Relaxed structures from a DFT study of the Σ75 (7-51)[11-2] symmetric tilt grain boundary in rock-salt ZrN

They can include metastable forms and reference structures, such as a clean host or a free molecule. Learned potentials proposed many of the starting structures, and made any amorphous part.

One form of the boundary (46 N and 46 Zr atoms), relaxed in r2SCAN:
92
Lattice="5.6165 0 0 -2.8083 8.1068 0 0 0 25.8235" pbc="T T T"
N 0.91 5.417 0.094
Zr -0.961 6.714 0.396
N 2.777 8.011 0.604
Zr 3.711 1.215 0.897
N 1.862 2.53 1.196
Zr -0.016 3.823 1.457
N 3.722 5.082 1.745
Zr 1.874 6.375 1.986
N -0.024 7.673 2.2
Zr 0.893 0.878 2.427
N 4.671 2.251 2.797
Zr 2.777 3.508 3.166
N 0.944 4.785 3.375
Zr -0.892 6.081 3.594
N 2.799 7.34 3.797
Zr 3.725 0.585 3.991
N 1.812 1.853 4.169
Zr -0.084 3.135 4.68
N 3.803 4.527 4.987
Zr 1.981 5.789 5.271
N 0.041 7.062 5.428
Zr 1.002 0.295 5.545
N 4.778 1.463 5.634
N 2.005 1.393 7.016
Zr 3.834 0.171 7.051
Zr -0.968 5.699 7.114
N 2.872 7.008 7.101
Zr 2.886 2.938 8.016
N 4.664 1.695 8.46
Zr 0.947 0.43 8.602
N 0.012 7.194 8.779
Zr 1.96 5.923 8.97
N 3.828 4.657 9.19
Zr -0.024 3.335 9.579
N 1.92 2.066 9.843
Zr 3.748 0.713 10.193
N 2.828 7.51 10.396
Zr -0.907 6.192 10.582
N 0.965 4.955 10.895
Zr 2.832 3.685 11.128
N 4.71 2.371 11.432
Zr 0.965 1.069 11.714
N 0.009 7.827 11.986
Zr 1.904 6.55 12.202
N 3.764 5.267 12.498
Zr 0.012 3.981 12.767
N 1.899 2.69 13.005
Zr 3.77 1.392 13.308
N 0.031 0.096 13.516
Zr -0.903 6.892 13.809
N 0.946 5.577 14.108
Zr 2.824 4.284 14.369
N -0.914 3.025 14.656
Zr 0.934 1.732 14.898
N 2.832 0.434 15.112
Zr 1.915 7.229 15.339
N -1.862 5.856 15.709
Zr 0.031 4.599 16.077
N 1.864 3.322 16.287
Zr 3.701 2.025 16.506
N 0.009 0.767 16.709
Zr -0.916 7.522 16.903
N 0.996 6.253 17.081
Zr 2.892 4.971 17.592
N -0.995 3.579 17.899
Zr 0.827 2.318 18.183
N 2.767 1.045 18.34
N -1.97 6.644 18.546
Zr 1.806 7.812 18.457
N 0.803 6.713 19.928
N -0.064 1.099 20.013
Zr 3.776 2.407 20.025
Zr -1.026 7.936 19.962
Zr -0.078 5.169 20.927
N -1.856 6.412 21.372
Zr 1.861 7.677 21.513
N 2.796 0.913 21.69
Zr 0.848 2.184 21.881
N -1.02 3.45 22.102
Zr 2.832 4.772 22.491
N 0.889 6.041 22.754
Zr -0.94 7.393 23.105
N -0.02 0.597 23.308
Zr 3.715 1.915 23.494
N 1.843 3.151 23.807
Zr -0.024 4.422 24.04
N -1.902 5.736 24.344
Zr 1.843 7.038 24.626
N 2.799 0.28 24.898
Zr 0.904 1.557 25.114
N -0.956 2.84 25.409
Zr 2.796 4.125 25.679

One form of the boundary (46 N and 46 Zr atoms), relaxed in r2SCAN:
92
Lattice="5.6165 0 0 -2.8083 8.1068 0 0 0 25.3345" pbc="T T T"
N 0.452 7.057 0.08
Zr 1.387 0.228 0.353
N -0.492 1.504 0.617
Zr 3.274 2.828 0.902
N 1.405 4.159 1.196
Zr -0.495 5.435 1.405
N 3.271 6.748 1.698
Zr 1.392 8.029 1.951
N 2.323 1.195 2.21
Zr 0.471 2.502 2.472
N 4.179 3.768 2.719
Zr 2.337 5.14 3.01
N 0.47 6.441 3.3
Zr -1.419 7.707 3.599
N 5.141 0.884 3.835
Zr 3.273 2.138 4.106
N 1.368 3.444 4.285
Zr -0.498 4.779 4.508
N 3.287 6.137 4.907
Zr 1.395 7.402 5.307
N 2.362 0.568 5.534
Zr 0.488 1.842 5.732
N 4.206 3.132 5.869
Zr 2.32 4.462 6.01
N 0.431 5.758 6.206
Zr -1.467 7.104 6.755
N 5.193 0.297 7.351
Zr 3.352 1.623 7.464
N 1.446 2.938 7.485
Zr -0.384 4.225 7.523
N 0.58 5.542 8.886
Zr 2.396 4.373 9.036
Zr 0.543 1.687 9.146
N 4.26 3.01 9.114
N 2.417 0.478 9.43
Zr 1.368 7.224 9.765
N 3.264 5.948 10.21
Zr -0.476 4.662 10.514
N 1.417 3.266 10.675
Zr 3.339 2.023 10.887
N 5.186 0.741 11.096
Zr -1.411 7.553 11.349
N 0.504 6.315 11.687
Zr 2.343 4.961 12.052
N 4.214 3.624 12.279
Zr 0.503 2.335 12.498
N 2.356 1.05 12.747
Zr 1.422 7.879 13.02
N 3.3 6.602 13.284
Zr -0.465 5.279 13.569
N 1.403 3.948 13.863
Zr 3.304 2.672 14.072
N -0.463 1.358 14.366
Zr 1.416 0.078 14.619
N 0.486 6.912 14.877
Zr 2.337 5.605 15.139
N -1.37 4.339 15.386
Zr 0.472 2.967 15.677
N 2.338 1.666 15.967
Zr 4.227 0.4 16.266
N -2.333 7.223 16.502
Zr -0.465 5.969 16.773
N 1.44 4.663 16.953
Zr 3.306 3.328 17.175
N -0.478 1.97 17.574
Zr 1.413 0.704 17.975
N 0.446 7.538 18.202
Zr 2.32 6.265 18.399
N -1.398 4.975 18.536
Zr 0.488 3.645 18.677
N 2.377 2.349 18.873
Zr 4.275 1.003 19.422
N -2.385 7.81 20.018
Zr -0.544 6.484 20.131
Zr 3.192 3.882 20.19
N 1.363 5.169 20.152
N 2.228 2.565 21.553
Zr 0.412 3.734 21.703
N -1.452 5.097 21.782
Zr 2.266 6.419 21.813
N 0.392 7.629 22.097
Zr 1.44 0.883 22.432
N -0.456 2.158 22.877
Zr 3.285 3.445 23.181
N 1.391 4.841 23.342
Zr -0.531 6.084 23.555
N -2.378 7.366 23.763
Zr 4.22 0.554 24.016
N 2.304 1.791 24.354
Zr 0.466 3.146 24.719
N -1.406 4.483 24.946
Zr 2.305 5.771 25.165

One form of the boundary (46 N and 46 Zr atoms), relaxed in r2SCAN:
92
Lattice="5.6165 0 0 -2.8083 8.1068 0 0 0 25.5592" pbc="T T T"
Zr -1.854 5.515 0.158
N 1.872 6.792 0.413
Zr 2.808 0 0.654
N 0.936 1.314 0.896
Zr 4.662 2.592 1.151
N 2.829 3.911 1.472
Zr 0.942 5.174 1.756
N -0.95 6.449 1.982
Zr 2.838 7.798 2.231
N 3.753 0.974 2.495
Zr 1.843 2.308 2.746
N 0.008 3.615 3.059
Zr 3.761 4.853 3.405
N 1.876 6.134 3.626
Zr 0.009 7.414 3.777
N 0.93 0.612 4.018
Zr 4.671 1.955 4.279
N 2.893 3.287 4.564
Zr 1.011 4.526 5.256
N -0.92 5.842 5.317
N 3.741 0.35 5.506
Zr 2.829 7.226 5.453
Zr 1.953 1.647 5.656
N 1.023 0.203 7.044
N 1.74 3.295 7.044
Zr 3.638 4.475 7.044
N 1.942 5.897 7.044
Zr 0.085 7.049 7.044
Zr 1.953 1.647 8.432
N 3.741 0.35 8.582
Zr 2.829 7.226 8.635
Zr 1.011 4.526 8.832
N -0.92 5.842 8.772
N 2.893 3.287 9.524
Zr 4.671 1.955 9.809
N 0.93 0.612 10.07
Zr 0.009 7.414 10.312
N 1.876 6.134 10.462
Zr 3.761 4.853 10.683
N 0.008 3.615 11.03
Zr 1.843 2.308 11.343
N 3.753 0.974 11.593
Zr 2.838 7.798 11.858
N -0.95 6.449 12.107
Zr 0.942 5.174 12.333
N 2.829 3.911 12.616
Zr 4.662 2.592 12.938
N 0.936 1.314 13.193
Zr 2.808 0 13.434
N 1.872 6.792 13.675
Zr -1.854 5.515 13.93
N -0.021 4.196 14.252
Zr 1.866 2.933 14.535
N 3.758 1.658 14.761
Zr -0.029 0.309 15.01
N -0.944 7.133 15.275
Zr 0.965 5.799 15.525
N 2.801 4.491 15.838
Zr -0.953 3.253 16.185
N 0.932 1.973 16.406
Zr 2.799 0.693 16.556
N 1.879 7.495 16.798
Zr -1.863 6.152 17.059
N -0.084 4.82 17.344
Zr 1.798 3.581 18.036
N 3.728 2.265 18.096
Zr -0.021 0.881 18.233
N -0.933 7.756 18.286
Zr 0.855 6.46 18.436
Zr 2.723 1.058 19.824
N 0.866 2.21 19.824
Zr -0.829 3.632 19.824
N 1.069 4.812 19.824
N 1.785 7.903 19.824
Zr 0.855 6.46 21.212
Zr -0.021 0.881 21.415
N -0.933 7.756 21.362
N 3.728 2.265 21.551
Zr 1.798 3.581 21.612
N -0.084 4.82 22.304
Zr -1.863 6.152 22.589
N 1.879 7.495 22.85
Zr 2.799 0.693 23.091
N 0.932 1.973 23.242
Zr -0.953 3.253 23.463
N 2.801 4.491 23.809
Zr 0.965 5.799 24.122
N -0.944 7.133 24.373
Zr -0.029 0.309 24.638
N 3.758 1.658 24.886
Zr 1.866 2.933 25.112
N -0.021 4.196 25.396

One form of the boundary (94 N and 94 Zr atoms), relaxed in r2SCAN:
188
Lattice="11.2331 0 0 2.8083 8.1068 0 0 0 25.9738" pbc="T T T"
Zr 3.804 5.298 0.119
Zr 9.407 5.294 0.148
N 7.541 6.588 0.386
N 13.145 6.575 0.407
Zr 5.678 7.882 0.636
Zr 11.286 7.881 0.655
N 0.972 1.061 0.878
N 6.583 1.057 0.896
Zr 10.327 2.381 1.136
Zr 4.72 2.397 1.155
N 2.88 3.717 1.455
N 8.486 3.72 1.474
Zr 6.6 4.986 1.783
Zr 12.217 4.954 1.792
N 4.709 6.248 1.974
N 10.364 6.264 2.003
Zr 2.878 7.558 2.248
Zr 8.493 7.55 2.262
N 9.395 0.716 2.471
N 3.819 0.767 2.486
Zr 1.889 2.073 2.66
Zr 7.505 2.088 2.69
N 5.68 3.42 3.061
N 11.297 3.425 3.064
Zr 3.796 4.651 3.415
Zr 9.404 4.667 3.42
N 7.568 5.941 3.689
N 13.161 5.917 3.702
Zr 5.693 7.207 3.794
Zr 11.312 7.227 3.894
N 0.973 0.403 3.998
N 6.59 0.412 4.035
Zr 4.72 1.743 4.248
Zr 10.348 1.809 4.174
N 2.889 3.011 4.34
N 8.468 3.099 4.476
Zr 6.629 4.455 5.121
Zr 12.412 4.351 5.384
N 4.774 5.671 5.399
N 10.42 5.657 5.536
Zr 2.897 6.994 5.534
N 3.816 0.187 5.56
N 9.445 0.201 5.572
Zr 2.05 1.438 5.613
Zr 7.634 1.5 5.615
Zr 8.477 7.075 5.567
N 2.343 3.115 6.82
N 0.983 0.23 7.144
N 6.635 0.23 7.12
Zr 10.394 1.516 7.127
Zr 11.313 7.035 7.202
Zr 5.696 7.086 7.214
N 7.524 5.74 7.26
N 13.169 5.825 7.376
Zr 9.357 4.503 7.578
Zr 3.715 4.34 7.724
N 5.544 3.219 8.229
N 11.132 3.165 8.237
Zr 1.872 1.863 8.501
Zr 7.334 1.914 8.461
N 3.678 0.496 8.704
N 9.323 0.489 8.696
Zr 8.412 7.405 8.777
Zr 2.848 7.333 8.888
N 10.255 6.035 9.028
N 4.675 6.039 9.06
Zr 12.102 4.748 9.313
Zr 6.534 4.803 9.303
N 8.384 3.522 9.588
N 2.816 3.529 9.652
Zr 4.618 2.135 9.892
Zr 10.203 2.184 10.031
N 6.482 0.837 10.21
N 0.88 0.844 10.252
Zr 11.199 7.663 10.434
Zr 5.58 7.638 10.506
N 7.453 6.372 10.697
N 13.067 6.358 10.714
Zr 9.309 5.074 10.919
Zr 3.725 5.084 10.971
N 5.577 3.799 11.232
N 11.206 3.817 11.242
Zr 1.838 2.492 11.529
Zr 7.425 2.506 11.513
N 3.705 1.197 11.802
N 9.288 1.156 11.812
Zr 8.362 7.989 12.032
Zr 13.995 7.994 12.063
N 4.639 6.697 12.325
N 10.242 6.693 12.291
Zr 6.514 5.394 12.586
Zr 12.126 5.39 12.572
N 2.766 4.095 12.845
N 8.371 4.103 12.845
Zr 4.634 2.813 13.135
Zr 10.237 2.809 13.106
N 0.897 1.532 13.394
N 6.501 1.519 13.373
Zr 2.755 0.226 13.642
Zr 8.363 0.225 13.623
N 7.459 7.05 13.882
N 13.07 7.045 13.865
Zr 3.714 5.726 14.123
Zr 9.322 5.71 14.142
N 11.161 4.389 14.442
N 5.556 4.387 14.461
Zr 7.442 3.12 14.77
Zr 1.824 3.153 14.778
N 3.678 1.843 14.99
N 9.332 1.859 14.961
Zr 11.163 0.549 15.235
Zr 5.548 0.557 15.249
N 10.222 7.34 15.473
N 4.647 7.391 15.458
Zr 12.152 6.034 15.647
Zr 6.536 6.019 15.677
N 8.361 4.687 16.047
N 2.744 4.681 16.051
Zr 4.637 3.44 16.407
Zr 10.246 3.455 16.402
N 0.88 2.19 16.689
N 6.474 2.166 16.676
Zr 8.349 0.899 16.781
Zr 2.729 0.88 16.881
N 7.451 7.695 17.022
N 13.068 7.704 16.984
Zr 3.693 6.297 17.161
Zr 9.322 6.364 17.235
N 11.153 5.096 17.327
N 5.573 5.008 17.463
Zr 7.412 3.652 18.108
N 9.268 2.435 18.386
Zr 1.629 3.756 18.371
Zr 11.144 1.112 18.521
N 3.621 2.45 18.523
N 10.226 7.92 18.547
Zr 5.565 1.032 18.554
Zr 6.407 6.606 18.602
Zr 11.991 6.669 18.6
N 4.597 7.906 18.559
N 11.698 4.992 19.807
Zr 3.647 6.591 20.114
N 7.406 7.877 20.107
N 13.058 7.877 20.131
Zr 8.345 1.021 20.2
Zr 2.728 1.072 20.189
N 6.517 2.367 20.247
N 0.873 2.282 20.363
Zr 4.684 3.604 20.565
Zr 10.327 3.767 20.711
N 2.909 4.942 21.224
N 8.497 4.888 21.216
Zr 6.707 6.193 21.447
Zr 12.169 6.243 21.488
N 4.718 7.618 21.683
N 10.363 7.611 21.691
Zr 5.63 0.702 21.763
Zr 11.194 0.774 21.875
N 3.786 2.071 22.015
N 9.366 2.067 22.047
Zr 7.507 3.304 22.29
Zr 1.939 3.359 22.3
N 5.657 4.584 22.575
N 11.226 4.578 22.639
Zr 9.424 5.972 22.879
Zr 3.839 5.922 23.018
N 7.559 7.27 23.196
N 13.161 7.263 23.239
Zr 2.842 0.444 23.421
Zr 8.461 0.469 23.493
N 0.974 1.749 23.701
N 6.588 1.735 23.683
Zr 4.732 3.033 23.906
Zr 10.316 3.023 23.958
N 2.836 4.29 24.229
N 8.464 4.308 24.219
Zr 6.616 5.601 24.5
Zr 12.203 5.614 24.516
N 10.337 6.91 24.789
N 4.753 6.95 24.799
Zr 0.046 0.112 25.05
Zr 5.679 0.118 25.019
N 3.799 1.414 25.277
N 9.403 1.409 25.312
Zr 1.915 2.716 25.559
Zr 7.527 2.713 25.573
N 5.67 4.004 25.832
N 11.276 4.012 25.832

The cleaved cell (46 N and 46 Zr atoms), relaxed in r2SCAN:
92
Lattice="5.6165 0 0 -2.8083 8.1068 0 0 0 38.8235" pbc="T T F"
N 2.138 1.329 6.592
Zr 3.746 0.146 6.821
Zr 2.838 2.952 7.749
N 4.654 1.706 7.945
Zr 1.022 0.482 8.182
N 0.058 7.284 8.426
Zr 1.928 5.922 8.816
N 3.749 4.622 8.999
Zr -0.082 3.332 9.26
N 1.896 2.06 9.494
Zr 3.798 0.749 9.862
N 2.847 7.528 10.04
Zr -0.899 6.25 10.214
N 0.949 4.965 10.565
Zr 2.799 3.66 10.879
N 4.723 2.402 11.121
Zr 0.962 1.05 11.353
N 0.021 7.853 11.66
Zr 1.908 6.568 11.88
N 3.762 5.274 12.161
Zr 0.028 4.01 12.418
N 1.879 2.681 12.71
Zr 3.772 1.41 12.965
N 0.039 0.12 13.187
Zr -0.906 6.895 13.483
N 0.957 5.598 13.777
Zr 2.819 4.299 14.068
N -0.915 3.03 14.322
Zr 0.952 1.756 14.571
N 2.835 0.446 14.776
Zr 1.915 7.249 15.006
N -1.853 5.88 15.375
Zr 0.037 4.615 15.736
N 1.868 3.336 15.966
Zr 3.703 2.038 16.191
N 0.011 0.779 16.373
Zr -0.907 7.531 16.581
N 0.994 6.271 16.751
Zr 2.908 4.984 17.242
N -0.987 3.595 17.582
Zr 0.832 2.327 17.833
N 2.773 1.053 18.013
Zr 1.81 7.822 18.127
N -1.967 6.657 18.216
N 0.809 6.728 19.603
Zr -1.024 7.945 19.63
N -0.06 1.112 19.683
Zr 3.771 2.404 19.718
Zr -0.067 5.183 20.607
N -1.849 6.423 21.051
Zr 1.868 7.687 21.186
N 2.8 0.923 21.356
Zr 0.856 2.196 21.554
N -1.018 3.464 21.758
Zr 2.84 4.786 22.164
N 0.896 6.057 22.431
Zr -0.931 7.427 22.774
N -0.015 0.607 22.982
Zr 3.724 1.934 23.159
N 1.849 3.163 23.474
Zr -0.024 4.427 23.696
N -1.895 5.757 24.011
Zr 1.842 7.059 24.302
N 2.806 0.294 24.585
Zr 0.91 1.566 24.798
N -0.955 2.838 25.079
Zr 2.797 4.131 25.356
N 0.919 5.437 25.584
Zr -0.961 6.719 25.894
N 2.785 8.037 26.108
Zr 3.712 1.224 26.418
N 1.858 2.522 26.688
Zr -0.006 3.836 26.921
N 3.699 5.08 27.176
Zr 1.865 6.417 27.469
N 0.011 7.745 27.737
Zr 0.897 0.891 27.95
N 4.65 2.213 28.291
Zr 2.804 3.499 28.585
N 0.941 4.776 28.774
Zr -0.921 6.081 28.933
N 2.775 7.4 29.355
Zr 3.665 0.605 29.724
N 1.819 1.837 29.823
Zr -0.02 3.072 30.11
N 3.785 4.53 30.39
Zr 1.928 5.773 30.631
N -0.057 7.004 30.885
Zr 0.83 0.208 31.106
N 4.854 1.505 31.207
Zr -0.959 5.502 32.002
N 3.021 6.611 32.231

The cleaved cell (46 N and 46 Zr atoms, net moment 2.2 μB), relaxed in r2SCAN:
92
Lattice="5.6165 0 0 -2.8083 8.1068 0 0 0 38.8235" pbc="T T F"
N 2.186 1.327 7.052
Zr 3.806 0.034 7.259
N 2.851 6.944 7.544
Zr -1.116 5.707 7.681
Zr 2.92 2.888 8.15
N 4.68 1.65 8.474
Zr 0.989 0.499 8.58
N 0.002 7.22 8.928
Zr 1.912 5.92 9.262
N 3.78 4.629 9.47
Zr -0.009 3.312 9.777
N 1.913 2.061 9.991
Zr 3.748 0.697 10.331
N 2.84 7.549 10.568
Zr -0.908 6.238 10.776
N 0.945 4.945 11.123
Zr 2.838 3.687 11.306
N 4.706 2.37 11.613
Zr 0.963 1.066 11.881
N 0.017 7.851 12.181
Zr 1.898 6.558 12.43
N 3.766 5.272 12.682
Zr 0.023 3.987 12.969
N 1.901 2.685 13.18
Zr 3.776 1.409 13.482
N 0.035 0.111 13.69
Zr -0.908 6.898 13.997
N 0.949 5.585 14.298
Zr 2.825 4.275 14.568
N -0.912 3.02 14.843
Zr 0.934 1.728 15.075
N 2.839 0.438 15.287
Zr 1.922 7.233 15.517
N -1.852 5.866 15.887
Zr 0.046 4.616 16.235
N 1.86 3.319 16.485
Zr 3.713 2.039 16.681
N 0.017 0.776 16.899
Zr -0.907 7.533 17.097
N 1.004 6.254 17.272
Zr 2.911 4.98 17.768
N -0.987 3.585 18.087
Zr 0.831 2.321 18.369
N 2.774 1.053 18.53
Zr 1.807 7.812 18.63
N -1.962 6.65 18.728
N 0.812 6.717 20.117
N -0.056 1.106 20.186
Zr 3.777 2.4 20.212
Zr -1.025 7.933 20.155
Zr -0.056 5.18 21.122
N -1.843 6.412 21.556
Zr 1.871 7.696 21.685
N 2.8 0.924 21.867
Zr 0.854 2.196 22.07
N -1.02 3.456 22.271
Zr 2.85 4.789 22.699
N 0.891 6.053 22.946
Zr -0.936 7.409 23.297
N -0.016 0.598 23.499
Zr 3.714 1.911 23.679
N 1.843 3.152 23.987
Zr -0.031 4.411 24.222
N -1.894 5.752 24.531
Zr 1.839 7.052 24.824
N 2.813 0.292 25.093
Zr 0.926 1.569 25.322
N -0.954 2.845 25.601
Zr 2.791 4.144 25.848
N 0.919 5.435 26.107
Zr -0.956 6.714 26.367
N 2.788 8.039 26.607
Zr 3.712 1.229 26.915
N 1.845 2.522 27.177
Zr -0.013 3.844 27.469
N 3.694 5.088 27.708
Zr 1.886 6.438 27.999
N -0.003 7.714 28.225
Zr 0.9 0.863 28.473
N 4.659 2.232 28.819
Zr 2.74 3.432 29.077
N 0.919 4.781 29.338
Zr -0.96 6.09 29.593
N 2.813 7.383 29.896
Zr 3.82 0.593 30.229
N 1.861 1.794 30.295
Zr -0.235 3.196 30.717
N 3.68 4.501 30.746
Zr 1.813 5.731 30.999
N 0.028 7.106 31.288
Zr 1.049 0.331 31.488
N 4.963 1.501 31.772
